Relaxed structures from a DFT study of the reaction B-O + NH3 → B-NH2 + H-O of one molecule with one B-O bond in borophosphosilicate glass with three B and two P to 14 Si (modelled as Si28B6P4O75)

They can include metastable forms, forms that only their symmetry keeps from distorting, and reference structures, such as a clean host or a free molecule. Many lattices were held, and may come from another functional. Learned potentials proposed many of the starting structures, and made any amorphous part.

A cell of the film with the gas or its products, at a minimum along the reaction's path (6 B, 3 H, 1 N, 75 O, 4 P and 28 Si atoms), relaxed in r2SCAN+rVV10:
117
Lattice="11.6022 -0.2262 0.2442 -0.2275 11.764 -0.137 0.246 -0.1383 11.7051" pbc="T T T"
O 1.636 8.819 -0.021
Si 5.823 8.695 0.059
O 4.873 10.002 0.218
B 4.295 1.647 0.267
O 10.798 0.531 0.417
O 8.413 1.574 0.359
O 9.961 3.659 0.528
O 5.171 7.277 0.546
Si 10.256 5.235 0.761
O 8.375 10.841 0.79
O 3.191 2.781 0.882
O 0.185 5.694 0.917
O 7.168 8.831 0.959
Si 9.332 0.494 1.114
O 4.665 0.806 1.374
O 4.586 4.778 1.402
P 2.06 9.114 1.449
O 2.613 10.586 1.422
Si 4.237 10.98 1.358
B 8.014 9.743 1.51
O 6.996 5.675 1.587
Si 5.443 6.155 1.678
P 3.346 3.952 1.815
O 2.202 4.941 1.899
O 9.338 5.742 1.988
O 3.001 8.152 2.018
H 0.049 3.376 2.218
B 0.823 5.472 2.165
O 0.679 9.139 2.2
B 8.07 6.169 2.257
O 9.452 0.925 2.696
O 5.01 10.527 2.717
O 8.537 9.578 2.756
N 0.098 4.165 2.871
O 0.733 6.559 3.095
O 5.111 6.578 3.177
O 7.903 7.085 3.243
O 3.557 3.428 3.27
H 10.74 4.144 3.409
Si 0.287 8.074 3.426
H 0.617 3.861 3.701
Si 8.738 8.362 3.807
O 10.297 7.979 3.892
O 7.444 0.847 4.156
P 9.006 0.787 4.192
Si 4.566 10.206 4.23
O 2.969 10.345 4.288
Si 4.974 7.13 4.669
O 1.002 8.665 4.745
O 5.01 8.74 4.713
O 5.297 2.165 4.758
O 9.368 2.21 4.807
Si 3.818 2.782 4.75
O 9.375 11.454 4.801
O 2.781 1.593 5.084
O 0.237 1.947 5.119
O 3.566 6.552 5.233
O 8.016 8.644 5.232
O 5.253 11.308 5.209
Si 6.241 0.96 5.275
Si 1.818 9.916 5.337
O 1.292 4.963 5.45
O 6.236 6.658 5.598
O 0.97 11.28 5.567
Si 1.425 1.101 5.832
O 3.653 3.991 5.817
Si 10.5 2.369 5.99
Si 2.793 5.366 5.99
O 10.678 3.979 6.133
B 11.609 4.97 6.113
Si 7.443 7.528 6.262
O 11.251 6.248 6.455
O 8.753 6.553 6.594
O 6.799 1.35 6.728
O 2.545 9.439 6.689
O 10.359 8.493 7.149
P 10.119 7.062 7.197
O 1.38 1.527 7.383
O 10.103 1.718 7.39
O 2.595 5.826 7.515
O 6.912 8.129 7.655
Si 3.071 9.608 8.19
Si 6.784 1.266 8.345
O 4.576 9.069 8.326
O 10.11 6.439 8.634
O 2.99 11.152 8.65
O 1.552 3.768 8.73
O 8.189 0.615 8.802
O 3.505 1.985 8.802
Si 1.899 2.202 8.751
Si 5.745 8.052 8.771
O 5.597 0.34 8.911
Si 9.693 1.181 8.859
Si 2.097 5.271 8.95
O 5.095 6.58 8.895
O 6.598 2.744 8.978
O 2.065 8.785 9.147
Si 4.088 0.589 9.43
O 10.651 0.03 9.476
O 0.848 6.107 9.501
B 4.7 5.564 9.718
O 9.78 2.455 9.867
O 3.364 5.317 9.944
O 1.17 1.525 10.03
Si 11.028 6.588 9.973
O 6.399 8.452 10.191
O 5.623 4.775 10.305
O 11.3 8.11 10.424
Si 1.074 9.163 10.354
O 0.714 10.714 10.447
Si 6.335 3.348 10.478
Si 11.753 0.11 10.675
O 3.869 0.681 11.012
O 7.794 3.694 11.101
O 10.147 5.878 11.108
Si 9.099 2.794 11.301
O 5.581 2.308 11.42

A cell of the film with the gas or its products, at a minimum along the reaction's path (6 B, 3 H, 1 N, 75 O, 4 P and 28 Si atoms), relaxed in r2SCAN+rVV10:
117
Lattice="11.6022 -0.2262 0.2442 -0.2275 11.764 -0.137 0.246 -0.1383 11.7051" pbc="T T T"
B 4.544 1.352 0.12
Si 5.76 8.513 0.119
O 1.527 8.798 0.066
O 4.712 9.725 0.262
O 10.723 0.508 0.414
O 8.392 1.713 0.522
O 3.54 2.447 0.575
O 5.186 7.069 0.649
Si 10.087 5.495 0.676
O 9.665 3.933 0.766
O 8.239 10.924 0.779
O 7.105 8.84 0.962
O -0.057 6.015 1.065
Si 9.283 0.536 1.153
O 4.897 0.589 1.285
Si 4.227 10.831 1.345
O 2.33 4.432 1.403
O 2.573 10.601 1.441
O 4.771 4.472 1.48
P 1.93 9.169 1.52
B 7.806 9.869 1.524
P 3.54 3.541 1.597
O 9.168 6.476 1.562
O 7.004 5.607 1.824
Si 5.425 5.953 1.804
H 1.497 4.305 2.026
B 7.984 6.461 2.226
O 2.773 8.172 2.18
O 0.532 9.366 2.218
B 0.152 5.854 2.417
H 11.243 3.565 2.607
O 9.568 0.871 2.734
O 4.938 10.407 2.735
N 0.24 4.463 2.838
O 8.128 9.842 2.849
O 3.5 2.932 3.024
O 4.922 6.406 3.252
O 0.317 6.875 3.283
O 7.794 7.275 3.293
Si 0.032 8.463 3.512
H 0.42 4.21 3.801
O 10.065 8.44 3.925
Si 8.481 8.644 3.868
O 7.53 0.808 4.098
P 9.089 0.752 4.219
Si 4.537 10.182 4.268
O 2.96 10.449 4.446
Si 3.85 2.648 4.604
O 5.337 2.06 4.675
Si 4.878 7.09 4.71
O 4.922 8.69 4.699
O 0.816 8.979 4.794
O 9.432 11.415 4.845
O 9.427 2.17 4.85
Si 6.327 0.899 5.208
O 2.829 1.586 5.238
O 5.355 11.242 5.188
O 0.279 1.982 5.275
O 7.774 8.808 5.309
O 3.722 4.047 5.38
O 3.484 6.621 5.385
O 1.281 5.021 5.509
Si 1.806 10.019 5.496
O 6.168 6.656 5.618
Si 2.831 5.27 5.948
Si 10.52 2.447 6.043
O 1.08 11.39 5.965
Si 1.479 1.224 6.059
O 10.658 4.067 6.112
B 11.584 5.059 6.089
O 11.223 6.359 6.341
Si 7.359 7.56 6.257
O 8.732 6.635 6.411
O 6.958 1.321 6.621
O 2.502 9.237 6.72
O 10.287 8.591 7.042
P 10.068 7.157 7.058
O 1.433 1.851 7.547
O 10.112 1.929 7.499
O 2.861 5.295 7.544
O 6.942 8.059 7.722
Si 6.866 1.27 8.235
Si 3.082 9.428 8.202
O 4.511 8.713 8.359
O 10.027 6.521 8.487
O 3.118 11.009 8.505
O 5.701 0.261 8.688
O 6.591 2.764 8.803
Si 5.788 7.844 8.823
O 8.253 0.725 8.85
O 3.607 1.855 8.908
Si 9.738 1.332 8.953
Si 2.031 2.208 9.01
Si 2.203 5.265 9.015
O 0.857 6.137 9.045
O 5.455 6.265 8.957
O 2.059 8.749 9.235
Si 4.229 0.405 9.332
O 1.783 3.753 9.354
O 10.718 0.149 9.46
Si 11.056 6.545 9.743
B 4.69 5.489 9.777
O 3.359 5.805 9.999
O 9.825 2.529 10.064
O 1.298 1.391 10.192
O 6.357 8.293 10.259
Si 6.3 3.202 10.352
O 5.192 4.373 10.355
O 11.298 7.993 10.399
Si 1.023 9.104 10.398
O 0.597 10.633 10.465
Si 11.742 0.082 10.718
O 10.284 5.657 10.817
O 4.122 0.299 10.921
O 7.689 3.75 11.005
O 5.864 1.923 11.197
Si 9.01 2.926 11.422

A cell of the film after the reaction (6 B, 3 H, 1 N, 75 O, 4 P and 28 Si atoms), relaxed in r2SCAN+rVV10:
117
Lattice="11.6022 -0.2262 0.2442 -0.2275 11.764 -0.137 0.246 -0.1383 11.7051" pbc="T T T"
B 4.489 1.429 0.096
Si 5.753 8.581 0.074
O 1.446 8.76 0.174
O 4.765 9.841 0.233
O 10.778 0.467 0.378
O 8.408 1.601 0.398
O 3.43 2.564 0.513
Si 10.23 5.309 0.642
O 5.11 7.163 0.594
O 9.705 3.786 0.684
O 8.317 10.852 0.75
O 7.106 8.818 0.928
Si 9.33 0.484 1.096
O 9.155 6.372 1.211
O 4.825 0.691 1.279
H 1.579 4.764 1.297
O -0.025 5.677 1.312
Si 4.224 10.911 1.328
O 4.516 4.654 1.408
O 2.577 10.656 1.382
B 7.828 9.828 1.496
P 3.462 3.545 1.644
O 6.945 5.631 1.635
P 1.95 9.23 1.573
Si 5.375 6.031 1.728
O 2.092 4.197 1.91
B 8.025 6.4 1.987
O 2.846 8.272 2.22
O 0.608 9.496 2.336
O 9.573 0.875 2.668
O 4.914 10.486 2.73
O 8.101 9.788 2.828
B 11.327 5.728 2.916
O 3.749 2.814 2.959
O 7.957 7.169 3.109
H 10.011 4.072 3.203
O 4.997 6.455 3.218
O 0.38 6.992 3.256
N 10.377 4.935 3.586
Si 0.07 8.54 3.573
Si 8.512 8.551 3.777
O 10.095 8.476 3.893
O 7.59 0.764 4.095
P 9.153 0.727 4.167
Si 4.563 10.18 4.264
H 9.914 5.21 4.441
O 2.991 10.409 4.509
Si 3.962 2.623 4.573
O 5.441 2.046 4.735
Si 4.908 7.09 4.692
O 4.982 8.689 4.667
O 9.496 2.142 4.81
O 9.527 11.385 4.76
O 0.788 9.03 4.9
Si 6.407 0.853 5.223
O 2.915 1.598 5.224
O 0.34 1.887 5.205
O 3.816 4.078 5.215
O 7.818 8.656 5.222
O 5.405 11.214 5.19
O 3.505 6.627 5.355
O 1.345 4.975 5.497
O 6.177 6.61 5.61
Si 1.842 10.016 5.577
B 0.048 5.164 5.856
Si 2.9 5.23 5.873
Si 1.561 1.241 6.04
Si 10.597 2.329 6.025
O 1.192 11.414 6.065
Si 7.401 7.476 6.238
O 10.771 3.921 6.287
O 11.206 6.238 6.293
O 8.728 6.491 6.447
O 7.05 1.242 6.637
O 2.481 9.191 6.803
P 10.081 7.005 7.082
O 10.265 8.444 7.085
O 10.129 1.692 7.417
O 1.459 1.962 7.487
O 3.045 5.121 7.468
O 7.02 8.073 7.677
Si 6.899 1.214 8.243
Si 3.141 9.44 8.242
O 4.607 8.791 8.285
O 10.096 6.355 8.516
O 3.118 11.029 8.5
O 5.701 0.247 8.698
O 6.613 2.719 8.776
O 1.036 6.2 8.763
Si 5.856 7.902 8.773
O 8.26 0.641 8.89
Si 9.771 1.196 8.904
O 3.617 1.882 8.859
Si 2.318 5.24 8.899
O 5.512 6.326 8.898
Si 2.04 2.242 8.971
Si 4.222 0.435 9.313
O 10.743 0.02 9.438
O 1.809 3.784 9.366
O 2.262 8.738 9.387
B 4.772 5.53 9.714
Si 11.251 6.455 9.666
O 3.428 5.804 9.923
O 9.889 2.437 9.967
O 1.298 1.375 10.111
O 6.381 8.358 10.222
Si 6.34 3.209 10.31
O 5.305 4.438 10.3
O 11.416 7.92 10.311
Si 1.095 9.064 10.431
O 0.669 10.594 10.451
Si 11.788 0.029 10.679
O 10.812 5.44 10.811
O 4.087 0.373 10.902
O 7.767 3.69 10.921
O 5.82 2.004 11.211
Si 9.059 2.818 11.319

A cell of the film with the gas or its products, at a minimum along the reaction's path (6 B, 3 H, 1 N, 75 O, 4 P and 28 Si atoms), relaxed in r2SCAN+rVV10:
117
Lattice="11.586 -0.1033 0.2494 -0.1051 11.793 0.2544 0.2481 0.2535 11.7058" pbc="T T T"
O 8.393 1.243 0.425
Si 7.259 2.416 0.392
O -0.034 9.654 0.374
Si 1.791 6.986 0.712
O 0.215 6.736 0.882
O 2.103 8.612 0.873
O 1.831 11.098 0.93
O 5.879 1.748 0.958
O 9.531 8.025 0.997
Si 5.464 10.377 1.18
O 7.663 3.664 1.312
O 7.05 10.71 1.258
B 5.923 7.706 1.353
O 5.189 8.846 1.607
O 9.486 5.479 1.739
O 11.593 0.952 1.812
Si 10.323 6.826 1.754
Si 1.371 0.261 1.907
O 2.659 6.226 1.855
O 2.564 1.328 2.102
O 9.9 2.899 2.349
Si 8.849 4.117 2.314
O 4.778 11.352 2.296
Si 5.517 1.046 2.371
O 6.096 6.846 2.399
Si 10.444 1.463 2.832
O 9.312 0.28 2.912
H 2.31 9.017 2.907
B 3.136 1.815 3.234
O 6.825 0.964 3.286
O 4.497 1.922 3.258
O 10.574 7.329 3.311
H 3.492 10.069 3.362
Si 2.64 6.165 3.477
O 1.01 11.191 3.456
N 2.724 9.485 3.716
O 8.19 4.4 3.755
O 1.318 7.062 3.882
Si 5.609 7.088 3.942
Si 8.079 0.233 3.964
O 3.997 6.839 4.042
O 2.456 4.742 4.143
O 2.436 2.225 4.319
H 3.147 8.769 4.311
O 10.935 1.669 4.38
O 11.154 5.093 4.374
P 11.386 6.531 4.396
O 5.824 8.6 4.437
B 1.661 10.474 4.5
O 7.577 10.524 4.657
O 6.468 6.106 4.867
Si 7.495 4.88 5.116
Si 2.757 3.549 5.183
O 0.661 9.745 5.218
O 8.524 1.094 5.266
O 2.538 11.264 5.329
Si 6.359 9.771 5.411
O 4.295 3.733 5.637
Si 9.989 1.639 5.689
O 6.666 3.649 5.739
O 11.063 7.271 5.712
O 5.157 10.834 5.65
B 5.453 3.189 6.135
O 8.632 5.328 6.196
Si 0.322 8.572 6.212
O 9.903 3.053 6.421
Si 3.69 10.89 6.375
O 1.786 3.525 6.477
O 10.594 0.566 6.766
O 1.679 7.908 6.785
O 6.872 9.102 6.792
O 5.438 2.175 7.039
O 3.512 9.411 7.005
Si 9.401 4.34 7.236
O 3.772 0.189 7.29
B 2.735 8.419 7.495
O 10.932 8.88 7.664
O 0.926 1.373 7.862
Si 1.715 2.801 7.923
O 10.738 5.021 7.916
Si 4.393 1.464 8.04
P 11.026 0.795 8.258
Si 7.202 9.426 8.338
O 8.346 3.972 8.388
O 8.698 10.041 8.449
O 3.185 2.455 8.469
O 3.058 7.842 8.679
Si 10.237 9.731 8.814
O 0.865 3.748 8.923
O 5.788 4.513 8.903
O 1.002 6.176 8.877
O 6.072 10.461 8.858
O 3.524 5.29 9.009
O 11.063 11.125 9.03
O 10.173 1.659 9.061
P 11.532 4.916 9.274
B 4.853 5.415 9.324
O 7.168 8.102 9.254
O 5.193 1.003 9.357
Si 2.511 6.513 9.4
Si 7.307 4.339 9.537
O 5.21 6.512 10.08
Si 5.92 11.51 10.081
O 10.356 8.935 10.221
O 7.677 5.748 10.268
Si 6.721 7.045 10.381
O 2.105 10.159 10.377
O 10.723 4.965 10.478
O 7.434 11.871 10.523
O 7.221 3.15 10.602
O 2.497 6.714 10.991
O 5.178 10.87 11.382
Si 10.327 9.463 11.744
O 6.72 7.735 11.835
P 1.727 10.103 11.777
O 9.564 10.868 11.794
Si 8.254 11.773 11.912

A cell of the film with the gas or its products, at a minimum along the reaction's path (6 B, 3 H, 1 N, 75 O, 4 P and 28 Si atoms), relaxed in r2SCAN+rVV10:
117
Lattice="11.586 -0.1033 0.2494 -0.1051 11.793 0.2544 0.2481 0.2535 11.7058" pbc="T T T"
O 0.068 9.682 0.261
O 8.364 1.278 0.447
Si 7.232 2.454 0.454
Si 1.87 7.077 0.688
O 2.222 8.7 0.759
O 1.852 11.189 0.831
O 0.302 6.837 0.944
O 5.876 1.813 1.089
O 9.633 8.112 1.087
Si 5.501 10.342 1.176
O 7.686 3.723 1.327
O 7.086 10.7 1.267
B 5.993 7.678 1.427
O 0.031 1.149 1.545
O 5.248 8.816 1.634
O 9.545 5.533 1.701
O 2.745 6.325 1.836
Si 10.4 6.87 1.802
Si 1.206 0.093 1.874
O 4.769 11.33 2.228
Si 8.878 4.197 2.311
Si 5.478 0.988 2.429
O 9.918 2.97 2.356
O 6.171 6.859 2.504
O 2.391 0.814 2.629
Si 10.447 1.528 2.814
H 2.7 9.406 2.813
O 9.305 0.356 2.865
O 0.395 10.727 3.011
O 4.403 1.788 3.317
O 6.774 0.821 3.363
O 10.626 7.229 3.408
Si 2.727 6.135 3.454
B 3.082 1.505 3.569
O 8.231 4.525 3.749
N 2.289 9.432 3.741
B 0.944 9.888 3.934
Si 8.118 0.187 3.96
O 2.645 4.647 4.019
O 1.34 6.855 3.955
Si 5.642 7.113 4.032
O 4.024 6.876 4.079
O 10.952 1.671 4.365
O 11.146 4.917 4.368
P 11.419 6.344 4.447
H 2.686 8.731 4.354
H 2.951 10.724 4.485
O 2.461 2.154 4.59
O 5.896 8.614 4.557
O 7.793 10.431 4.647
O 6.469 6.104 4.969
O 0.207 9.607 5.049
Si 7.537 4.9 5.144
O 3.164 11.441 5.15
Si 2.867 3.576 5.215
O 8.557 1.055 5.262
Si 6.615 9.71 5.5
Si 10.012 1.621 5.683
O 6.766 3.609 5.722
O 4.405 3.746 5.67
O 11.12 7.024 5.813
O 5.585 10.871 5.94
B 5.553 3.191 6.169
O 8.665 5.314 6.25
Si 0.216 8.478 6.198
O 9.901 3.018 6.447
Si 4.036 10.952 6.411
O 1.913 3.72 6.53
O 1.721 8.153 6.637
O 10.665 0.552 6.736
O 7.149 8.984 6.852
O 3.654 9.471 6.935
O 5.538 2.215 7.113
O 3.876 0.217 7.324
Si 9.41 4.297 7.281
B 2.782 8.556 7.411
O 10.9 8.792 7.693
O 1.01 1.452 7.755
Si 1.799 2.88 7.914
O 10.752 4.968 7.954
Si 4.472 1.497 8.09
P 11.148 0.783 8.211
O 8.364 3.921 8.442
Si 7.353 9.445 8.39
O 3.252 2.488 8.487
O 8.802 10.166 8.496
O 3.014 7.948 8.601
O 1.05 6.207 8.771
Si 10.321 9.758 8.831
O 6.161 10.455 8.831
O 5.818 4.572 8.91
O 11.262 11.097 8.937
O 0.932 3.771 8.958
O 3.586 5.416 8.967
O 10.289 1.583 9.072
P 11.597 4.941 9.278
B 4.914 5.523 9.293
Si 2.531 6.605 9.342
O 5.251 0.991 9.404
O 7.362 8.185 9.396
Si 7.314 4.341 9.571
O 5.299 6.632 10.018
Si 5.984 11.48 10.078
O 10.384 8.98 10.249
O 7.729 5.747 10.28
O 2.213 10.269 10.274
Si 6.819 7.073 10.424
O 10.846 5.055 10.515
O 7.488 11.858 10.536
O 7.159 3.178 10.661
O 2.491 6.787 10.939
O 5.25 10.784 11.354
P 1.82 10.173 11.666
Si 10.385 9.518 11.771
O 9.632 10.93 11.848
O 6.796 7.655 11.923
Si 8.284 11.794 11.941

A cell of the film after the reaction (6 B, 3 H, 1 N, 75 O, 4 P and 28 Si atoms), relaxed in r2SCAN+rVV10:
117
Lattice="11.586 -0.1033 0.2494 -0.1051 11.793 0.2544 0.2481 0.2535 11.7058" pbc="T T T"
O 0.082 9.641 0.253
O 8.444 1.294 0.415
Si 7.31 2.467 0.387
Si 1.881 7.047 0.711
O 2.256 8.654 0.663
O 1.887 11.135 0.831
O 5.932 1.812 0.968
O 0.307 6.837 0.952
O 9.634 8.091 1.077
Si 5.533 10.407 1.179
O 7.734 3.721 1.288
O 7.12 10.754 1.273
B 5.954 7.707 1.365
O 5.272 8.877 1.601
O 9.581 5.507 1.709
O 11.605 0.931 1.778
Si 10.408 6.862 1.811
Si 1.296 0.101 1.863
O 2.737 6.322 1.882
O 9.954 2.916 2.326
Si 8.925 4.156 2.292
O 4.826 11.395 2.26
O 2.47 1.048 2.391
Si 5.535 1.085 2.356
O 6.084 6.847 2.418
Si 10.456 1.464 2.792
O 9.293 0.312 2.875
H 3.151 9.768 3.147
O 4.46 1.951 3.194
O 0.7 10.827 3.196
O 6.813 1.02 3.321
B 3.136 1.689 3.361
O 10.614 7.227 3.414
Si 2.695 6.128 3.49
O 8.251 4.435 3.728
N 2.491 9.287 3.746
Si 8.073 0.247 3.945
O 2.565 4.611 4.008
O 1.316 6.835 4.013
Si 5.624 7.072 3.973
B 1.243 9.886 4.04
O 4.038 6.744 4.136
O 10.972 1.629 4.341
O 11.108 4.908 4.356
O 2.539 2.118 4.521
P 11.389 6.333 4.46
O 5.821 8.588 4.464
H 2.969 8.748 4.456
O 7.553 10.536 4.612
O 6.544 6.118 4.878
Si 7.563 4.887 5.1
O 0.394 9.504 5.055
Si 2.856 3.565 5.198
O 8.564 1.06 5.261
H 2.284 0.47 5.408
Si 6.362 9.775 5.404
O 4.388 3.784 5.646
O 2.525 11.363 5.558
Si 10.032 1.607 5.659
O 6.751 3.636 5.715
O 5.165 10.838 5.677
O 11.071 7.001 5.827
B 5.535 3.207 6.132
O 8.698 5.306 6.195
Si 0.251 8.414 6.211
O 9.937 3.009 6.41
O 1.888 3.61 6.501
Si 3.761 10.9 6.499
O 10.683 0.536 6.711
O 1.689 7.961 6.764
O 6.909 9.136 6.79
O 5.495 2.184 7.025
O 3.54 9.408 7.054
Si 9.438 4.293 7.231
O 3.919 0.156 7.452
B 2.721 8.441 7.525
O 10.906 8.796 7.667
O 1.03 1.374 7.761
Si 1.796 2.818 7.918
O 10.775 4.944 7.934
Si 4.502 1.501 8.098
P 11.137 0.76 8.197
Si 7.247 9.485 8.328
O 8.367 3.936 8.371
O 8.75 10.093 8.416
O 3.26 2.471 8.48
O 2.992 7.861 8.72
Si 10.269 9.724 8.8
O 6.139 10.552 8.832
O 0.919 3.704 8.945
O 5.817 4.533 8.873
O 1.012 6.135 8.885
O 11.181 11.08 8.948
O 10.296 1.613 9.024
O 3.556 5.314 8.977
P 11.562 4.857 9.293
B 4.887 5.447 9.285
O 7.201 8.188 9.284
O 5.341 1.108 9.413
Si 2.514 6.495 9.419
Si 7.336 4.362 9.51
O 5.247 6.554 10.022
Si 6.024 11.564 10.089
O 7.718 5.791 10.194
O 10.33 8.966 10.232
O 2.186 10.301 10.24
Si 6.754 7.08 10.362
O 10.754 4.895 10.497
O 7.551 11.867 10.526
O 7.249 3.199 10.601
O 2.511 6.631 11.016
O 5.271 10.898 11.368
P 1.833 10.142 11.639
O 6.747 7.692 11.85
Si 10.395 9.493 11.759
O 9.668 10.918 11.858
Si 8.339 11.806 11.937

A cell of the film with the gas or its products, at a minimum along the reaction's path (6 B, 3 H, 1 N, 75 O, 4 P and 28 Si atoms), relaxed in r2SCAN+rVV10:
117
Lattice="11.6022 -0.2262 0.2442 -0.2275 11.764 -0.137 0.246 -0.1383 11.7051" pbc="T T T"
O 1.579 8.834 -0.004
Si 5.811 8.59 0.098
O 4.779 9.812 0.306
O 10.756 0.519 0.402
O 8.386 1.625 0.378
O 9.868 3.74 0.597
O 5.211 7.155 0.57
O 8.299 10.886 0.783
Si 10.225 5.304 0.862
O 0.155 5.745 1.036
O 7.162 8.826 0.953
Si 9.3 0.521 1.108
O 2.561 3.179 1.057
O 4.757 0.605 1.291
Si 4.189 10.806 1.428
P 1.953 9.114 1.477
B 7.908 9.811 1.525
O 2.547 10.582 1.473
O 4.463 4.791 1.572
O 6.938 5.595 1.788
Si 5.39 6.114 1.801
P 3.089 4.17 1.993
O 9.291 5.836 2.066
O 2.883 8.162 2.077
H 0.371 3.452 2.227
O 0.555 9.179 2.177
O 2.2 5.391 2.311
B 0.753 5.618 2.341
B 8.014 6.208 2.363
O 9.493 0.926 2.686
O 8.293 9.736 2.827
O 4.957 10.445 2.798
N 0.165 4.18 2.925
O 5.062 6.729 3.236
H 10.759 3.951 3.346
O 0.416 6.669 3.257
O 7.825 7.194 3.277
O 3.376 3.52 3.413
Si 0.113 8.225 3.475
H 0.639 3.916 3.794
Si 8.581 8.515 3.849
O 10.149 8.245 3.931
O 7.445 0.965 4.06
P 9.005 0.839 4.17
Si 4.546 10.257 4.343
O 2.953 10.451 4.42
O 5.274 2.257 4.732
O 0.867 8.862 4.739
O 9.417 2.251 4.771
Si 3.782 2.857 4.833
Si 4.937 7.192 4.757
O 9.299 11.5 4.825
O 4.956 8.803 4.887
Si 6.265 1.074 5.203
O 2.82 1.628 5.25
O 0.265 1.965 5.207
O 5.299 11.411 5.202
O 3.55 6.585 5.324
O 7.897 8.742 5.296
Si 1.779 9.974 5.426
O 1.298 5.021 5.533
O 6.212 6.688 5.652
O 1.026 11.352 5.842
Si 1.453 1.186 5.997
Si 10.514 2.437 5.984
O 3.662 4.031 5.952
O 10.672 4.052 6.082
B 11.604 5.041 6.137
Si 2.793 5.402 6.096
Si 7.417 7.569 6.303
O 11.246 6.305 6.535
O 6.94 1.487 6.607
O 8.75 6.613 6.585
O 2.483 9.237 6.673
O 10.333 8.537 7.238
P 10.092 7.106 7.25
O 10.089 1.852 7.405
O 1.381 1.739 7.512
O 2.59 5.863 7.62
O 6.925 8.146 7.716
Si 6.852 1.275 8.205
Si 3.027 9.432 8.16
O 4.486 8.8 8.358
O 5.668 0.237 8.545
O 3.036 11.022 8.465
O 10.028 6.461 8.683
O 8.233 0.662 8.768
Si 5.771 7.943 8.818
Si 9.721 1.276 8.866
O 3.582 1.855 8.876
Si 2.006 2.242 8.915
O 6.542 2.68 8.947
O 5.394 6.379 8.985
O 1.831 3.82 9.05
Si 2.128 5.399 9.1
Si 4.21 0.399 9.207
O 1.987 8.741 9.169
O 10.711 0.139 9.449
O 0.757 6.102 9.531
B 4.689 5.564 9.826
O 9.764 2.526 9.91
Si 10.954 6.608 10.02
O 1.254 1.519 10.15
O 3.35 5.772 10.078
O 6.368 8.436 10.228
Si 6.278 3.25 10.449
O 5.285 4.491 10.389
Si 1.014 9.165 10.369
O 0.704 10.727 10.423
O 11.229 8.137 10.453
Si 11.767 0.14 10.69
O 4.278 0.253 10.811
O 7.707 3.705 11.067
O 10.105 5.924 11.191
Si 9.054 2.862 11.333
O 5.65 2.121 11.415
B 4.96 1.003 11.736

A cell of the film with the gas or its products, at a minimum along the reaction's path (6 B, 3 H, 1 N, 75 O, 4 P and 28 Si atoms), relaxed in r2SCAN+rVV10:
117
Lattice="11.6022 -0.2262 0.2442 -0.2275 11.764 -0.137 0.246 -0.1383 11.7051" pbc="T T T"
Si 5.811 8.502 0.126
O 1.422 8.866 0.099
O 8.308 1.579 0.333
O 4.739 9.686 0.322
O 10.706 0.528 0.362
O 5.271 7.042 0.607
O 9.619 3.737 0.721
Si 10.185 5.236 0.841
O 8.312 10.848 0.812
O 0.165 5.438 0.896
O 3.313 2.656 0.982
O 7.153 8.804 0.973
Si 9.26 0.518 1.085
O 4.934 0.503 1.27
Si 4.219 10.753 1.414
P 1.889 9.19 1.547
O 2.575 10.611 1.451
B 7.766 9.864 1.575
B 0.925 4.617 1.701
O 4.749 4.64 1.665
O 2.302 4.872 1.69
P 3.437 3.818 1.859
O 7.132 5.686 1.888
Si 5.541 6.057 1.865
O 9.476 6.032 2.072
O 2.746 8.178 2.158
O 0.541 9.457 2.289
B 8.183 6.36 2.436
N 0.365 3.594 2.476
H 11.009 3.064 2.614
O 9.47 0.952 2.654
O 4.907 10.367 2.813
O 7.862 9.909 2.933
H 0.905 2.982 3.072
H 10.876 6.426 3.162
O 5.109 6.699 3.258
O 3.389 3.458 3.387
O 0.013 7.023 3.434
O 8 7.326 3.363
Si -0.056 8.629 3.594
Si 8.452 8.789 3.938
O 10.035 8.895 3.922
O 7.433 1.013 4.035
P 8.988 0.868 4.144
Si 4.536 10.237 4.367
O 2.956 10.483 4.53
O 5.271 2.23 4.734
O 9.42 2.263 4.745
Si 3.791 2.839 4.84
Si 4.956 7.18 4.779
O 9.254 11.511 4.794
O 4.949 8.785 4.91
O 0.772 9.07 4.874
Si 6.274 1.055 5.196
O 0.24 1.921 5.24
O 5.336 11.383 5.187
O 2.803 1.65 5.284
O 3.571 6.59 5.348
O 7.803 8.835 5.409
O 1.326 5.068 5.462
Si 1.803 10.052 5.579
O 6.24 6.676 5.657
B 0.03 5.299 5.81
Si 10.517 2.49 5.948
O 3.688 4.043 5.913
O 10.694 4.095 5.999
Si 1.452 1.264 6.088
Si 2.793 5.395 6.079
O 1.118 11.429 6.089
Si 7.426 7.562 6.332
O 11.285 6.315 6.549
O 8.789 6.634 6.521
O 6.929 1.447 6.609
O 2.483 9.19 6.756
P 10.117 7.101 7.238
O 10.343 8.535 7.261
O 10.055 1.981 7.399
O 1.365 1.959 7.545
O 2.595 5.78 7.625
O 6.952 8.051 7.78
Si 6.836 1.293 8.212
Si 3.049 9.347 8.244
O 4.476 8.633 8.403
O 3.112 10.932 8.534
O 5.693 0.24 8.641
O 10.004 6.439 8.663
O 8.236 0.743 8.786
Si 9.716 1.377 8.855
O 3.579 1.791 8.865
O 6.497 2.739 8.864
Si 5.793 7.828 8.866
Si 2.037 2.272 8.983
Si 2.153 5.421 9.135
O 5.494 6.245 9.057
Si 4.217 0.359 9.277
O 1.954 3.835 9.276
O 1.998 8.702 9.273
O 10.722 0.231 9.395
O 0.748 6.094 9.494
B 4.667 5.52 9.867
O 9.745 2.59 9.952
Si 10.936 6.575 9.995
O 3.363 5.912 10.083
O 1.269 1.503 10.178
O 6.381 8.353 10.264
Si 6.212 3.213 10.395
O 5.093 4.359 10.421
Si 0.956 9.155 10.406
O 0.625 10.712 10.371
O 11.19 8.098 10.455
Si 11.738 0.153 10.663
O 4.185 0.252 10.885
O 7.615 3.729 11.027
O 10.111 5.845 11.161
O 5.771 1.973 11.306
Si 8.932 2.854 11.338
B 4.964 0.98 11.765
